Relaxed crystal structures

AgBiSnSe3 (P3m1), relaxed in r2SCAN+rVV10:
{"group": "P3m1", "cell": {"a": 4.169, "c": 10.123}, "sites": [["Ag", "1a", 0, 0, 0], ["Se", "1b", "1/3", "2/3", 0.1564], ["Sn", "1c", "2/3", "1/3", 0.3105], ["Se", "1a", 0, 0, 0.5112], ["Bi", "1b", "1/3", "2/3", 0.6792], ["Se", "1c", "2/3", "1/3", 0.8497]]}

AgSnSbSe3 (P3m1), relaxed in r2SCAN+rVV10:
{"group": "P3m1", "cell": {"a": 4.119, "c": 10.078}, "sites": [["Ag", "1a", 0, 0, 0], ["Se", "1b", "1/3", "2/3", 0.1606], ["Sn", "1c", "2/3", "1/3", 0.3183], ["Se", "1a", 0, 0, 0.5205], ["Sb", "1b", "1/3", "2/3", 0.6829], ["Se", "1c", "2/3", "1/3", 0.8485]]}

AgBiSn2Se4 (Cmmm), relaxed in r2SCAN+rVV10:
{"group": "Cmmm", "cell": {"a": 11.772, "b": 8.277, "c": 4.198}, "sites": [["Ag", "2a", 0, 0, 0], ["Bi", "2b", 0.5, 0, 0], ["Sn", "4f", 0.25, 0.25, 0.5], ["Se", "4g", 0.2463, 0, 0], ["Se", "4j", 0, 0.2439, 0.5]]}

YAgSn2Se4 (Cmmm), relaxed in r2SCAN+rVV10:
{"group": "Cmmm", "cell": {"a": 11.734, "b": 8.259, "c": 4.178}, "sites": [["Ag", "2a", 0, 0, 0], ["Y", "2b", 0.5, 0, 0], ["Sn", "4f", 0.25, 0.25, 0.5], ["Se", "4g", 0.2537, 0, 0], ["Se", "4j", 0, 0.2559, 0.5]]}

Y3Ag3Sn2Se8 (R-3m), relaxed in r2SCAN+rVV10:
{"group": "R-3m", "cell": {"a": 8.274, "c": 19.872}, "sites": [["Sn", "3a", 0, 0, 0], ["Sn", "3b", 0, 0, 0.5], ["Ag", "9e", 0.5, 0, 0], ["Y", "9d", 0.5, 0, 0.5], ["Se", "6c", 0, 0, 0.2484], ["Se", "18h", 0.5015, 0.4985, 0.2483]]}

YAgSe2 (P-421m), relaxed in r2SCAN+rVV10:
{"group": "P-42_1m", "cell": {"a": 6.744, "c": 4.25}, "sites": [["Ag", "2a", 0, 0, 0], ["Y", "2c", 0, 0.5, 0.7875], ["Se", "4e", 0.2023, 0.7023, 0.2804]]}

Lu3Ag3Sn2Se8 (R-3m), relaxed in r2SCAN+rVV10:
{"group": "R-3m", "cell": {"a": 8.154, "c": 19.933}, "sites": [["Sn", "3a", 0, 0, 0], ["Sn", "3b", 0, 0, 0.5], ["Ag", "9e", 0.5, 0, 0], ["Lu", "9d", 0.5, 0, 0.5], ["Se", "6c", 0, 0, 0.2462], ["Se", "18h", 0.5032, 0.4968, 0.2467]]}
